V6CuPd (Pm-3)

V6CuPd was modelled from V6RuPd (Pm-3; itself a constructed crystal) by replacing Ru by Cu.

We optimised the atoms and lattice with plane-wave r2SCAN in our DFT code, keeping the symmetry. For comparison we relaxed it with the hybrid HSE06 (our DFT code), PBEsol (our DFT code) and the machine-learned potential SevenNet-0.

Computing times, on virtual CPUs of a shared AMD EPYC server
Method | k-points | One run
r2SCAN (our DFT code) | 7×7×7 | 24 s on 1 CPU
PBEsol (our DFT code) | 7×7×7 | 18 s on 1 CPU
SCAN (VASP) | 7×7×7 | not given
HSE06 (our DFT code) | 6×6×6 | 31 s on 4 CPUs
SevenNet-0 | n/a | under 1 s on 1 CPU
One run is the wall time to compute the 8-atom cell from scratch, at fixed geometry with those k-points, plus any analysis of its bands, orbitals and charges, which differs between methods.

HSE06 tends to make a metal's bands too wide and its moments too large, so a GGA is often nearer to measurement. The density of states is a broadened average over interpolated bands, and can be 20% or more from the value at the Fermi level itself.

The crystal is cubic (Pm-3). Its primitive cell in POSCAR format:
V6CuPd
1.0
4.7317 0 0
0 4.7317 0
0 0 4.7317
V Cu Pd
6 1 1
Direct
0.2474 0 0.5
0.7526 0 0.5
0.5 0.2474 0
0.5 0.7526 0
0 0.5 0.2474
0 0.5 0.7526
0 0 0
0.5 0.5 0.5

At 0 K, r2SCAN finds no imaginary vibration in a supercell of 216 atoms.

Property | r2SCAN | HSE06 | PBEsol | SevenNet-0
Formation energy (eV/atom) | −0.058 | −0.041 | −0.067 | −0.026
Volume per atom (Å³) | 13.24 | 13.08 | 12.99 | 13.56
Bulk modulus (GPa) | n/a | n/a | 208 | 182
Density of states at E_F (states/eV per atom) | 1.35 | 0.90 | 1.50 | n/a
Shear modulus (GPa) | n/a | n/a | 90 | 45
Debye temperature from elasticity (K) | n/a | n/a | 488 | 352
Highest phonon at Γ (cm⁻¹) | n/a | n/a | 284 | 239

It has no band gap in r2SCAN, and the states at the Fermi level are mainly V d. It has none in HSE06 either.